Relaxed surfaces of Sr4Ca4Ti3Ge5O24 (P1)

Miller indices refer to the conventional cell with roughly a = 7.6 Å, b = 7.6 Å, c = 7.6 Å, alpha = 89.9°, beta = 90.0°, gamma = 90.0°. A slab's termination, or an adsorbate's site, needn't be the most stable one. Unless it was free, the lattice is the bulk crystal's, which may come from another functional.

A (100) slab (8 Ca, 10 Ge, 48 O, 8 Sr and 6 Ti atoms), relaxed in r2SCAN with the first 40 atoms held:
80
Lattice="7.6157 0 0 -0.0099 7.6234 0 0 0 28.9412" pbc="T T F"
O 6.489 0.951 11.504
O 0.915 2.792 11.544
O 2.69 4.81 11.517
O 4.766 6.589 11.539
Ti 2.861 2.87 11.728
Ge 6.661 2.856 11.727
Ge 2.846 6.67 11.727
Ge 6.668 6.684 11.722
O 2.938 0.924 11.881
O 4.797 3.024 11.937
O 6.755 4.783 11.885
O 0.934 6.863 11.955
Ca 1.035 1.001 13.626
Sr 4.791 0.984 13.61
O 6.878 2.656 13.582
O 2.674 2.981 13.646
Sr 0.966 4.815 13.618
Ca 4.876 4.848 13.599
O 3.051 6.457 13.581
O 6.468 6.793 13.61
O 4.733 3.043 15.295
O 0.909 6.85 15.318
O 2.943 0.989 15.356
O 6.753 4.813 15.381
Ge 2.867 2.872 15.524
Ti 6.661 2.859 15.526
Ti 2.853 6.671 15.527
Ge 6.669 6.684 15.523
O 6.505 0.926 15.713
O 0.98 2.781 15.693
O 2.69 4.747 15.729
O 4.793 6.592 15.678
Sr 0.921 0.926 17.432
Ca 4.728 0.859 17.44
O 3.097 2.665 17.388
Ca 0.894 4.687 17.435
Sr 4.747 4.753 17.424
O 6.906 6.471 17.432
O 6.531 3.011 17.455
O 2.738 6.844 17.455
O 4.74 2.831 7.742
O 2.878 0.968 7.764
O 6.684 4.789 7.82
O 0.919 6.64 7.793
O 6.662 0.89 8.042
Ge 2.875 2.833 8.018
O 1.012 2.858 8.035
Ti 6.603 2.889 7.985
O 2.853 4.704 8.023
Ti 2.798 6.713 7.985
Ge 6.674 6.65 8.057
O 4.818 6.675 8.058
Ca 0.952 4.718 9.632
Ca 4.775 0.895 9.673
Sr 0.922 0.959 9.774
O 3.092 2.653 9.817
O 6.522 2.972 9.824
Sr 4.739 4.778 9.768
O 2.729 6.809 9.824
O 6.91 6.464 9.873
O 4.779 6.58 19.146
O 6.509 0.958 19.158
O 0.924 2.775 19.159
O 2.709 4.814 19.183
Ge 6.689 6.687 19.332
O 2.979 0.931 19.445
Ti 2.878 2.874 19.384
Ge 6.664 2.887 19.356
O 6.8 4.786 19.435
Ge 2.844 6.692 19.355
O 4.804 3.045 19.533
O 0.951 6.868 19.519
Ca 0.929 1.12 20.924
Ca 4.812 4.979 20.908
Sr 4.822 0.958 21.139
O 6.845 2.723 21.21
Sr 0.983 4.816 21.157
O 3.04 6.524 21.207
O 6.525 6.722 21.203
O 2.666 2.881 21.252
